Relaxed structures: AuNb on amorphous Al2O3

The learned potential PET-MAD made the oxide and the electrode by melting and quenching. DFT then relaxed the atoms toward forces of 0.1 eV/Å.

A periodic stack of oxide and electrode (Al58Au35Nb34O87), relaxed in r2SCAN:
214
Lattice="10.5 0 0 0 10.5 0 0 0 27.4897" pbc="T T T"
O 9.832 10.277 0.041
O 7.269 8.525 0.223
Al 9.65 3.437 0.544
O 1.655 6.067 0.634
O 6.659 5.795 0.788
Al 0.004 6.47 0.802
O 0.95 3.334 1.159
O 4.011 1.818 1.308
O 8.826 2.007 1.336
O 3.864 4.714 1.268
O 9.598 5.048 1.443
O 6.273 3.3 1.468
O 2.206 9.677 1.458
Al 4.628 0.014 1.613
O 6.412 0.325 1.583
Al 9.699 0.466 1.69
Al 7.155 1.858 1.906
Al 6.983 9.117 1.901
Al 2.573 5.662 2.042
O 0.004 7.794 2.037
Al 4.606 3.291 2.081
O 5.205 8.745 2.094
O 0.62 1.159 2.375
Al 6.694 6.013 2.548
Al 1.554 8.454 2.54
O 8.696 9.716 2.486
O 2.82 7.282 2.806
O 7.505 7.576 2.788
Al 1.102 2.997 2.901
Al 2.142 0.465 3.007
Al 9.293 4.834 3.174
O 3.904 0.14 3.295
Al 9.156 8.018 3.283
O 1.89 4.74 3.416
O 7.573 4.704 3.365
Al 4.453 7.76 3.361
O 5.195 6.157 3.462
O 7.189 1.961 3.627
O 10.081 3.391 3.776
O 5.024 3.531 3.78
O 2.265 2.068 3.852
O 9.592 6.325 3.917
O 1.302 9.597 3.891
Al 6.811 3.531 4.481
Al 4.575 4.896 4.88
O 4.542 8.619 4.901
Al 4.558 10.4 4.942
O 9.449 0.747 4.973
O 9.592 8.457 4.995
Al 7.678 1.07 5.086
Al 2.043 5.246 5.243
Al 0.088 9.874 5.244
Al 9.83 2.484 5.317
O 6.204 0.249 5.382
O 3.504 6.279 5.419
Al 2.498 2.3 5.593
Al 9.763 6.744 5.626
O 8.1 2.795 5.691
O 3.182 3.911 5.701
O 6.117 4.665 5.726
O 3.349 0.755 6.005
O 0.721 5.939 6.045
O 0.842 2.639 6.129
Al 4.229 7.616 6.373
O 8.398 6.331 6.592
O 0.884 10.051 6.713
Al 6.815 5.72 6.976
O 5.635 6.974 7.178
Al 2.486 10.162 7.273
O 3.38 8.708 7.372
Au 7.236 9.732 7.38
Au 0.449 3.478 8.326
Au 8.074 3.745 8.332
Au 8.724 1.061 8.722
Au 9.261 6.342 8.84
Au 5.681 0.904 8.93
Au 5.313 3.743 9.059
Au 2.556 1.225 9.307
Au 5.853 8.202 9.31
Au 1.541 6.714 9.712
Au 8.466 8.944 9.739
Nb 2.696 4.032 9.839
Nb 0.145 1.755 10.434
Au 3.381 9.06 10.423
Au 0.606 9.338 10.423
Nb 7.125 5.311 10.512
Au 4.381 6.264 10.536
Nb 7.301 2.546 10.761
Nb 10.151 4.504 10.791
Nb 4.407 1.266 11.328
Nb 6.278 10.06 11.414
Nb 9.684 7.042 11.524
Nb 2.029 3.087 12.008
Nb 4.961 3.805 12.023
Nb 6.854 7.588 12.021
Nb 2.205 5.912 12.224
Nb 9.012 10.1 12.319
Au 1.769 0.322 12.469
Au 9.533 2.628 12.75
Nb 7.833 4.975 13.021
Nb 3.993 8.784 13.175
Nb 6.996 1.81 13.329
Au 4.956 6.143 13.405
Au 0.966 8.222 13.386
Nb 0.232 5.369 13.889
Nb 4.279 1.254 14.071
Au 8.72 7.626 14.129
Au 6.647 9.568 14.129
Au 3.082 4.167 14.331
Nb 1.08 2.179 14.463
Nb 9.501 0.009 14.942
Nb 5.833 3.792 14.891
Au 2.068 10.076 15.212
Nb 2.986 7.062 15.305
Au 8.91 2.805 15.492
Nb 6.182 7.028 15.681
Nb 6.447 1.166 15.98
Nb 4.615 9.266 16.007
Nb 8.745 5.581 16.067
Nb 0.238 7.779 16.122
Nb 0.997 4.403 16.332
Nb 3.266 2.126 16.366
Nb 7.828 8.943 16.678
Nb 0.583 1.319 16.925
Au 4.194 4.885 16.884
Au 7.033 3.732 17.41
Au 2.228 8.907 17.712
Nb 8.325 1.07 17.808
Au 4.631 7.458 18.113
Au 2.081 6.241 18.17
Nb 9.911 6.492 18.249
Au 7.185 6.456 18.257
Au 5.735 10.248 18.325
Au 9.662 3.682 18.44
Au 10.02 9.307 18.407
Au 4.95 2.509 18.52
Nb 2.065 3.379 18.538
Au 2.925 0.706 18.899
Au 0.098 1.242 19.548
O 2.17 3.929 20.549
Al 2.425 5.743 20.621
O 3.525 8.541 20.618
O 6.866 5.131 20.812
Al 8.461 4.407 20.926
O 6.574 10.187 21.047
O 9.208 8.406 21.193
Al 5.007 9.219 21.202
O 7.888 2.647 21.347
O 6.078 7.739 21.301
O 1.395 6.993 21.477
O 10.122 3.682 21.569
Al 5.653 6.027 21.635
Al 7.572 8.724 21.57
O 3.861 5.753 21.718
Al 6.857 1.284 21.864
O 0.343 1.387 21.87
Al 1.355 3.138 21.897
Al 10.214 7.296 22.061
Al 2.725 8.21 22.145
O 9.253 5.806 22.154
Al 9.301 2.139 22.347
O 5.426 1.761 22.633
O 4.335 9.639 22.767
O 8.304 0.695 22.851
O 2.445 1.992 22.868
O 1.635 9.418 22.852
Al 1.338 0.619 23.064
O 1.499 4.586 23.1
Al 10.195 4.701 23.23
O 7.424 8.659 23.354
Al 4.052 2.24 23.52
O 5.968 5.985 23.465
Al 3.031 5.408 23.603
O 2.964 7.273 23.664
O 9.748 3.02 23.838
O 4.255 3.972 23.819
O 10.424 7.578 23.904
Al 6.376 7.543 24.22
Al 4.884 10.123 24.346
Al 8.11 10.136 24.282
Al 5.827 4.491 24.463
Al 1.006 8.887 24.452
O 0.498 0.161 24.605
O 7.186 3.343 24.582
O 6.487 0.176 24.792
O 9.508 5.276 24.843
O 4.046 1.124 24.96
O 5.018 8.418 24.969
Al 9.179 7.007 25.199
Al 8.952 3.605 25.297
O 8.954 8.992 25.349
Al 6.957 1.748 25.416
O 2.996 5.699 25.428
O 8.625 1.186 25.53
Al 3.507 7.455 25.465
O 7.311 6.91 25.585
O 2.17 8.737 25.87
Al 10.31 0.92 26.105
O 5.497 4.751 26.192
O 10.453 2.809 26.439
O 5.954 2.242 26.721
O 3.199 3.226 26.652
Al 4.267 1.695 26.801
O 1.572 0.951 26.861
O 8.273 3.858 26.943
Al 3.816 5.08 26.875
O 9.723 7.26 26.941
O 4.469 6.955 26.991
Al 6.267 7.088 27.105
Al 8.883 8.852 27.075
Al 1.633 2.692 27.166
Al 2.444 9.948 27.205
O 4.141 10.405 27.306
Al 6.596 4.092 27.417

A periodic stack of oxide and electrode (Al58Au35Nb34O87), relaxed in r2SCAN:
214
Lattice="10.5 0 0 0 10.5 0 0 0 28.0938" pbc="T T T"
Al 0.887 1.314 0.195
O 2.943 8.557 0.271
O 6.563 3.823 0.409
O 4.348 1.798 0.501
Al 6.105 2.107 0.519
O 3.881 4.808 0.504
O 9.269 4.963 0.523
Al 3.165 6.64 0.487
Al 3.789 10.403 0.634
O 6.572 6.348 0.696
Al 3.279 3.165 0.866
O 1.387 6.758 0.93
O 2.014 0.145 1.044
Al 5.942 8.042 1.202
Al 1.438 8.758 1.214
O 10.016 8.828 1.151
Al 7.655 5.065 1.25
Al 10.461 5.878 1.501
O 5.261 9.845 1.532
O 10.483 1.79 1.702
O 4.407 7.17 1.747
O 6.512 1.749 2.19
O 9.14 6.74 2.366
O 2.733 3.046 2.554
O 0.633 4.722 2.625
O 6.965 8.328 2.619
O 8.428 10.352 2.585
Al 0.926 2.976 2.689
Al 6.601 10.464 2.663
O 2.224 8.486 2.837
Al 8.843 8.581 2.773
O 7.614 4.578 2.911
Al 9.58 1.066 3.303
Al 3.589 7.273 3.308
Al 6.857 3.032 3.447
O 3.003 5.658 3.654
Al 8.363 6.031 3.901
Al 3.43 3.92 4.03
O 0.357 2.129 4.095
O 8.251 2.128 4.092
O 5.2 3.405 4.16
O 10.499 10.035 4.211
Al 1.12 5.504 4.286
Al 1.402 8.972 4.291
O 6.218 10.096 4.322
O 8.608 7.969 4.476
Al 6.472 8.207 4.504
O 4.565 7.937 4.642
O 9.816 5.41 4.705
O 6.732 6.375 4.687
O 1.229 7.267 4.87
O 1.864 4.013 5.026
O 2.464 9.665 5.488
Al 0.902 2.659 5.695
O 3.593 2.174 5.895
Al 8.292 2.319 5.928
O 7.78 4.073 5.919
Al 5.149 2.972 6.03
Al 3.794 8.648 6.088
Al 10.322 10.414 6.074
Al 6.321 10.49 6.063
O 8.771 0.621 6.238
O 6.471 1.776 6.246
Al 6.696 5.435 6.239
Al 8.542 7.99 6.302
O 6.965 8.792 6.283
O 1.161 1.061 6.447
Al 9.411 4.944 6.399
O 9.935 3.197 6.5
Al 3.008 0.674 6.607
O 5.24 4.599 6.64
O 4.629 10.102 6.643
Al 1.004 7.348 6.657
O 10.22 8.674 6.676
O 8.215 6.335 6.859
O 0.353 5.812 7.054
O 2.728 7.621 7.136
Au 0.856 2.462 8.903
Nb 3.185 7.153 9.08
Au 0.657 5.342 9.219
Au 3.025 0.728 9.26
Au 7.266 9.126 9.333
Au 9.893 10.257 9.324
Au 5.735 6.416 9.462
Au 5.79 1.345 9.82
Au 6.909 3.966 9.877
Nb 4.569 9.128 10.025
Au 3.452 4.82 10.42
Au 9.051 2.344 10.466
Au 1.67 8.843 10.474
Au 9.556 7.77 10.804
Nb 0.988 1.018 11.294
Nb 0.977 3.706 11.405
Nb 9.052 5.052 11.479
Nb 1.278 6.296 11.665
Nb 6.831 7.734 11.702
Nb 8.362 10.312 11.692
Nb 3.801 2.138 11.832
Nb 5.712 5.012 12.053
Nb 4.152 7.318 12.062
Nb 6.825 2.301 12.318
Au 5.629 10.297 12.351
Nb 2.924 9.92 12.67
Nb 0.094 9.684 13.11
Au 3.019 4.575 13.19
Nb 9.363 2.063 13.273
Nb 8.8 7.244 13.586
Nb 1.533 1.882 13.911
Au 8.045 4.422 13.928
Au 0.298 5.02 13.951
Au 2.054 7.476 14.059
Nb 7.666 9.694 14.314
Nb 4.367 1.458 14.387
Nb 6.313 6.649 14.436
Nb 5.437 3.982 14.545
Au 4.738 8.847 14.602
Au 7.199 1.909 15.215
Nb 2.162 9.943 15.461
Au 10.005 0.446 15.588
Nb 10.158 8.09 15.613
Nb 2.743 4.13 15.784
Au 10.335 3.199 15.983
Nb 8.566 5.645 16.372
Nb 5.234 0.16 16.627
Nb 2.325 1.794 16.639
Nb 7.431 8.108 16.611
Au 5.099 5.801 16.726
Au 0.898 5.91 16.768
Nb 3.087 7.739 16.773
Nb 5.04 2.881 17.169
Nb 7.945 0.616 17.497
Au 7.786 3.403 17.85
Nb 0.314 9.172 17.833
Au 10.451 1.395 18.429
Au 3.039 4.865 18.43
Au 2.932 10.052 18.352
Au 5.226 8.294 18.564
Au 10.361 4.189 18.689
Au 7.004 6.024 18.723
Au 9.618 6.889 18.856
Nb 5.456 0.646 19.003
Nb 1.885 7.351 19.039
Au 7.95 9.048 19.236
Au 3.135 2.208 19.332
Au 5.657 3.493 19.732
Au 7.862 1.267 20.129
O 2.934 8.233 20.522
Al 0.264 1.301 20.945
O 1.191 2.743 20.988
Al 4.68 8.076 21.18
O 0.928 10.259 21.601
O 6.257 4.434 21.703
O 6.39 7.694 21.733
Al 2.403 9.351 21.753
O 4.268 6.456 21.894
O 1.346 5.67 21.969
O 9.596 8.091 22.217
Al 1.006 3.887 22.266
O 4.136 9.562 22.308
O 9.66 1.211 22.372
Al 5.951 5.998 22.458
O 7.187 1.821 22.576
Al 0.423 7.027 22.609
Al 3.03 5.542 22.725
Al 7.857 7.974 22.701
Al 9.909 9.953 22.784
O 1.771 8.181 22.89
Al 6.133 3.261 23.033
O 2.691 3.817 22.98
O 10.037 3.77 23.132
O 8.088 9.636 23.251
Al 8.771 2.607 23.355
O 7.435 6.565 23.683
Al 7.208 0.543 23.8
O 4.898 2.3 23.77
O 5.315 5.174 23.941
Al 4.28 10.081 24.046
O 7.495 3.728 24.111
O 2.963 0.746 24.331
Al 3.287 2.696 24.251
O 2.941 6.147 24.394
O 0.353 6.836 24.358
O 0.217 10.08 24.428
Al 2.125 7.689 24.528
O 8.41 1.399 24.804
Al 7.122 5.242 24.884
O 3.736 8.615 24.858
O 5.949 10.291 24.866
Al 1.362 0.841 25.035
O 1.454 2.567 25.043
Al 4.279 5.487 25.396
O 3.45 3.907 25.761
Al 10.079 6.316 25.776
O 8.633 5.293 25.951
O 1.631 8.397 26.089
Al 0.103 9.362 26.09
O 5.902 5.311 26.244
Al 1.796 3.692 26.329
Al 8.513 1.294 26.521
O 0.562 4.946 26.549
Al 3.376 8.529 26.611
O 0.986 0.4 26.729
O 9.671 7.805 26.66
Al 6.111 10.101 26.697
O 3.863 6.741 26.902
O 9.084 10.169 26.853
Al 9.491 4.195 27.047
O 4.413 9.976 27.065
O 9.54 2.493 27.199
O 6.856 1.142 27.297
O 6.948 8.822 27.805
Al 8.765 8.767 27.845
Al 5.517 5.197 27.911
O 1.832 2.859 27.956

A periodic stack of oxide and electrode (Al58Au35Nb34O87), relaxed in r2SCAN:
214
Lattice="10.5 0 0 0 10.5 0 0 0 27.8337" pbc="T T T"
O 4.761 2.568 0.009
O 10.388 7.489 0.117
O 6.152 0.025 0.185
O 6.971 4.205 0.22
Al 5.98 8.817 0.264
Al 5.281 4.227 0.449
O 0.568 1.821 0.632
O 7.69 8.279 0.678
Al 0.754 3.592 0.813
Al 2.611 5.463 0.89
Al 5.904 1.487 0.991
O 4.548 8.562 1.219
O 0.721 9.702 1.153
Al 8.076 3.731 1.457
O 2.364 3.831 1.635
O 7.58 1.968 1.675
O 9.829 4.114 1.749
Al 0.518 7.977 1.844
O 1.863 6.706 1.874
Al 0.993 0.727 2.006
O 4.95 4.267 2.234
Al 7.864 7.931 2.424
O 4.922 1.632 2.492
O 6.308 7.104 2.639
O 9.441 7.135 2.57
Al 3.561 2.993 2.676
Al 8.277 0.814 2.841
O 2.499 1.202 2.757
O 7.739 4.848 2.785
Al 4.752 7.973 2.811
O 10.057 0.797 3.013
Al 6.073 5.379 3.085
O 7.732 9.61 3.113
Al 9.485 5.396 3.259
Al 3.993 0.468 3.428
O 3.915 6.628 3.56
O 1.178 8.317 3.637
Al 2.106 6.692 3.681
O 4.559 9.361 3.935
O 0.649 5.57 4.017
O 3.086 3.524 4.366
O 8.145 1.445 4.479
Al 10.052 0.972 4.808
O 5.936 5.411 4.809
O 7.762 7.599 4.943
Al 7.809 9.303 4.941
O 4.037 1.152 5.035
O 0.109 2.628 5.006
O 8.853 5.039 5.08
Al 0.472 8.97 5.15
O 9.424 9.849 5.293
O 1.192 0.118 5.377
Al 1.629 3.378 5.494
Al 4.314 6.123 5.487
O 2.508 6.331 5.482
Al 7.419 6.038 5.605
Al 4.143 2.879 5.754
Al 0.808 6.052 5.793
Al 4.93 9.308 5.804
O 6.558 10.254 5.824
Al 7.21 1.555 5.989
Al 9.508 3.671 6.02
Al 2.686 0.639 6.139
O 5.074 7.598 6.124
O 0.195 7.609 6.173
O 5.844 2.645 6.271
O 0.605 4.469 6.528
O 2.57 2.353 6.609
O 4.331 4.571 6.582
O 8.489 2.505 6.798
O 3.562 9.812 6.791
O 7.115 5.396 7.239
Al 5.883 4.1 7.404
Au 9.517 7.206 8.052
Au 5.728 7.959 8.508
Au 6.64 0.079 8.845
Au 1.397 5.816 8.924
Au 3.073 8.872 8.904
Au 7.242 2.852 9.245
Au 4.305 5.59 9.185
Nb 7.471 5.772 9.33
Au 3.892 1.067 9.701
Au 0.36 8.988 9.726
Au 1.103 1.33 9.912
Au 10.001 3.596 9.96
Nb 7.951 8.375 10.236
Au 8.871 0.706 10.514
Nb 9.796 6.299 10.618
Au 2.441 4.065 10.743
Nb 2.638 7.151 11.035
Nb 5.263 9.173 10.993
Nb 5.268 3.735 11.131
Nb 6.121 1.324 11.318
Nb 5.597 6.548 11.456
Nb 2.455 9.772 11.527
Au 7.951 4.338 11.797
Nb 3.086 1.847 12.283
Au 10.215 8.673 12.393
Au 0.297 0.901 12.644
Nb 0.423 3.6 12.683
Au 8.05 6.991 12.745
Nb 7.609 9.823 12.793
Au 1.014 6.353 13.132
Au 8.258 2.007 13.288
Nb 3.41 4.665 13.348
Nb 3.896 7.613 13.376
Nb 4.676 10.348 13.718
Nb 5.44 2.427 13.815
Nb 6.006 5.204 13.915
Nb 1.751 9.536 14.146
Nb 9.146 4.907 14.333
Nb 6.356 8.092 14.63
Nb 2.393 1.803 14.854
Nb 9.524 10.326 14.915
Nb 9.692 7.591 15.104
Nb 1.492 4.603 15.303
Au 10.108 2.506 15.423
Au 2.019 7.304 15.742
Nb 7.046 0.046 15.78
Au 7.286 3.148 15.754
Nb 4.311 3.873 16.106
Nb 4.667 6.417 16.099
Nb 4.063 9.362 16.129
Au 7.596 5.999 16.342
Nb 4.883 1.464 16.576
Nb 1.131 9.901 16.65
Nb 10.336 5.176 17.055
Nb 1.668 2.386 17.323
Nb 8.747 1.397 17.508
Au 8.904 9.054 17.469
Au 6.251 8.205 17.592
Au 2.542 5.343 17.909
Au 0.621 7.572 18.338
Nb 3.378 7.983 18.318
Au 6.818 3.314 18.44
Au 3.303 0.319 18.512
Au 6.503 0.274 18.641
Au 5.382 5.638 18.611
Au 3.962 3.03 18.808
Au 0.364 0.366 19.048
Au 10.169 3.292 18.992
Au 8.643 6.465 19.041
O 3.591 7.918 20.442
Al 7.456 3.901 20.761
O 5.45 10.382 20.842
O 1.95 5.107 20.861
O 8.973 3.117 20.965
Al 2.322 6.76 21.074
O 0.844 7.689 21.379
Al 4.246 9.278 21.462
O 0.902 2.33 21.569
O 6.119 2.865 21.574
Al 8.852 6.745 21.627
O 2.652 10.216 21.564
O 10.303 0.033 21.722
Al 6.328 1.055 21.783
O 3.287 2.743 21.809
O 7.62 5.381 21.845
Al 1.09 9.351 21.807
Al 1.777 3.818 21.921
Al 9.671 1.879 21.982
O 8.285 8.321 22.026
O 8.037 0.869 22.069
Al 2.26 1.328 22.154
Al 4.703 3.544 22.383
O 4.925 5.301 22.534
Al 8.812 9.848 22.517
O 2.646 6.765 22.888
O 4.649 8.646 23.094
O 9.837 6.383 23.156
Al 6.586 5.253 23.255
O 5.633 0.814 23.384
Al 0.983 7.194 23.439
Al 4.335 6.828 23.518
O 1.029 8.956 23.537
O 9.836 2.526 23.686
O 1.769 3.95 23.739
O 1.728 1.04 23.814
O 6.976 3.721 24.041
O 4.53 3.27 24.149
O 6.225 6.697 24.171
O 9.274 10.135 24.227
Al 5.873 2.119 24.633
Al 5.059 9.952 24.569
Al 0.557 10.304 24.624
Al 1.002 2.482 24.669
Al 8.519 3.135 24.711
Al 3.184 4.192 24.838
Al 9.534 6.083 24.907
O 3.815 5.882 25.102
O 0.703 6.625 25.198
O 6.766 9.465 25.166
O 7.554 1.736 25.379
Al 6.862 7.714 25.413
Al 8.171 0.085 25.547
O 9.229 4.509 25.477
O 4.776 1.019 25.596
O 4.011 8.864 25.604
O 0.238 1.326 25.8
O 8.548 7.358 25.826
O 2.529 2.954 25.947
O 1.026 9.44 26.124
Al 4.161 6.883 26.561
Al 3.601 1.705 26.701
Al 2.685 9.251 26.673
O 5.817 7.497 26.828
Al 1.031 6.685 26.899
O 9.127 10.069 26.976
O 2.587 7.484 27.179
Al 0.49 0.317 27.269
Al 9.002 8.335 27.323
O 2.64 0.391 27.355
O 1.241 5.052 27.614
O 4.135 5.483 27.795

A periodic stack of oxide and electrode (Al58Au35Nb34O87), relaxed in r2SCAN:
214
Lattice="10.5 0 0 0 10.5 0 0 0 28.8328" pbc="T T T"
Al 3.946 1.391 0.119
O 4.873 2.884 0.317
Al 9.512 5.414 0.267
O 5.892 7.737 0.301
O 5.278 0.112 0.428
O 7.566 1.796 0.429
O 9.11 3.707 0.52
Al 2.271 5.718 0.508
Al 4.625 8.969 0.603
Al 9.974 9.773 0.611
Al 7.019 0.165 0.666
O 8.343 6.501 0.791
Al 6.519 3.29 0.951
O 10.11 0.976 1.058
O 0.572 5.361 1.086
O 1.334 9.554 1.224
O 2.657 7.298 1.279
Al 6.789 6.601 1.444
Al 1.477 0.847 1.474
Al 9.059 2.337 1.612
O 5.901 5.04 1.586
O 3.135 1.489 1.946
O 9.634 8.767 1.98
O 2.715 4.727 2.092
O 4.201 9.174 2.311
O 7.016 9.989 2.372
O 7.469 2.84 2.579
Al 0.985 4.442 2.596
Al 4.402 5.073 2.565
O 0.05 2.886 2.713
Al 3.21 7.804 2.873
O 7.115 7.36 3.042
Al 8.212 8.776 2.995
Al 0.459 9.203 3.156
O 0.984 0.405 3.27
O 4.469 6.652 3.35
Al 5.437 9.977 3.342
Al 3.758 2.247 3.395
O 5.221 1.216 3.689
O 4.655 3.785 3.736
O 1.745 8.126 3.837
Al 6.833 2.022 4.022
Al 0.764 1.912 4.092
O 2.299 2.783 4.317
O 0.686 4.932 4.251
O 9.45 8.98 4.285
Al 6.004 7.299 4.502
O 7.99 0.903 4.617
O 5.461 8.924 4.67
Al 5.181 4.2 5.438
O 6.518 3.025 5.458
Al 2.195 4.36 5.458
O 5.889 5.802 5.468
Al 1.612 7.549 5.594
O 0.107 1.605 5.661
Al 10.246 5.241 5.74
O 2.51 6.084 5.735
O 7.578 7.541 5.787
Al 9.034 0.815 5.947
O 10.385 6.991 5.919
Al 9.147 8.275 5.857
O 8.577 4.855 6.113
O 3.716 3.801 6.311
O 1.613 9.002 6.509
O 0.779 4.01 6.609
Al 7.667 3.442 6.734
Al 7.253 6.058 6.71
O 9.424 9.788 6.784
O 8.77 2.172 7.156
Al 0.127 2.485 7.37
O 6.537 4.511 7.583
Al 0.57 9.76 7.631
Au 4.406 0.452 7.997
O 0.778 0.969 8.172
Nb 3.41 3.707 8.395
Au 3.248 6.424 8.613
Au 5.388 8.156 8.681
Au 8.351 6.607 9.011
Au 7.742 9.544 9.231
Nb 5.639 5.143 9.299
Au 0.619 5.994 9.35
Au 2.67 9.052 9.364
Nb 2.403 1.533 9.592
Au 10.358 8.615 9.766
Au 10.478 3.371 9.898
Au 7.818 1.829 10.099
Au 5.033 2.475 10.19
Nb 10.347 0.714 10.402
Nb 5.163 10.262 10.55
Nb 2.696 4.389 10.748
Au 7.93 4.53 10.976
Nb 6.572 7.323 11.056
Nb 4.055 7.321 11.259
Nb 1.451 7.43 11.734
Nb 2.471 10.158 11.842
Nb 7.941 10.015 11.874
Au 5.276 4.685 11.981
Au 9.159 7.467 12.019
Au 0.134 4.971 12.195
Nb 1.224 2.193 12.388
Nb 6.507 1.935 12.565
Nb 9.1 2.369 12.729
Nb 3.889 2.208 12.786
Nb 5.256 9.707 13.084
Nb 10.388 9.932 13.091
Nb 2.754 5.056 13.27
Nb 8.124 5.386 13.667
Au 5.569 6.837 13.753
Au 3.075 7.909 14.007
Nb 0.334 7.114 14.244
Nb 7.884 8.037 14.419
Nb 2.419 0.044 14.5
Nb 7.817 0.118 14.62
Au 5.119 4.151 14.743
Nb 10.266 4.185 14.819
Au 10.497 1.428 15.046
Au 7.618 2.832 15.043
Nb 2.436 2.974 15.149
Nb 4.937 1.381 15.273
Nb 4.962 9.191 15.865
Au 1.932 5.649 15.959
Nb 10.062 9.445 16.124
Nb 7.233 5.273 16.3
Nb 4.582 6.651 16.351
Nb 9.573 6.618 16.457
Nb 2.067 8.441 16.813
Nb 2.307 0.631 16.926
Nb 7.24 7.954 17.125
Au 7.599 0.183 17.411
Au 4.136 3.322 17.42
Au 9.334 3.294 17.392
Au 6.723 2.885 17.865
Au 1.461 3.281 17.879
Au 4.888 0.602 18.08
Au 10.336 0.892 18.261
Au 3.078 5.647 18.57
Au 4.353 8.378 18.576
Au 5.765 5.849 18.721
Au 0.661 6.728 18.744
Au 8.463 5.597 18.793
Au 9.345 8.795 18.762
Au 1.89 9.629 19.263
O 8.999 5.592 20.993
Al 10.007 6.993 21.356
O 0.603 8.326 21.446
Al 10.077 4.352 21.581
O 0.525 2.842 21.706
O 3.484 4.165 21.841
O 0.833 5.576 21.762
O 9.195 0.411 21.96
O 2.616 1.137 22.29
Al 2.29 2.819 22.275
O 6.493 5.658 22.328
Al 9.708 1.909 22.543
O 8.638 7.856 22.463
O 8.751 3.497 22.559
Al 4.923 4.852 22.65
Al 2.299 5.468 22.812
Al 1.405 8.46 22.949
Al 9.12 9.532 22.975
O 3.952 6.224 23.245
Al 7.22 7.064 23.216
O 3.034 9.055 23.17
Al 7.474 4.46 23.281
Al 3.388 0.365 23.614
O 5.921 3.648 23.719
O 1.988 3.886 23.736
O 1.554 6.862 23.772
O 5.963 8.1 23.915
O 0.198 9.357 23.891
Al 4.135 7.871 24.051
O 7.919 9.976 24.244
O 9.823 1.802 24.316
O 3.756 2.001 24.433
O 7.943 5.833 24.402
O 4.553 10.093 24.726
Al 6.286 9.731 24.931
Al 5.378 2.432 25.038
O 10.31 4.843 25.173
Al 2.889 3.511 25.291
Al 1.07 6.111 25.293
Al 8.507 0.966 25.357
O 6.69 1.276 25.359
Al 10.403 3.077 25.465
Al 0.356 9.232 25.644
O 2.539 5.254 25.776
O 10.384 7.403 25.782
O 3.567 7.834 25.754
Al 8.999 6.131 25.887
O 1.521 2.569 26.09
O 1.856 10.084 26.073
O 4.546 3.519 26.19
O 9.407 10.115 26.249
O 9.006 2.484 26.476
Al 3.938 9.564 26.482
O 5.826 9.09 26.607
O 7.942 7.447 26.758
Al 2.151 1.12 26.928
Al 3.414 6.347 26.896
O 5.248 6.106 26.97
O 3.897 0.845 27.114
Al 6.234 7.5 27.312
Al 8.909 8.798 27.349
O 9.167 5.133 27.365
Al 8.384 3.516 27.732
Al 5.016 4.296 27.742
O 1.864 6.794 27.82
O 6.759 4.017 28.066
O 0.067 8.755 28.082
O 3.409 8.96 28.176
O 3.521 5.056 28.316
O 2.044 1.35 28.658
O 8.244 9.677 28.712
Al 1.802 8.329 28.759
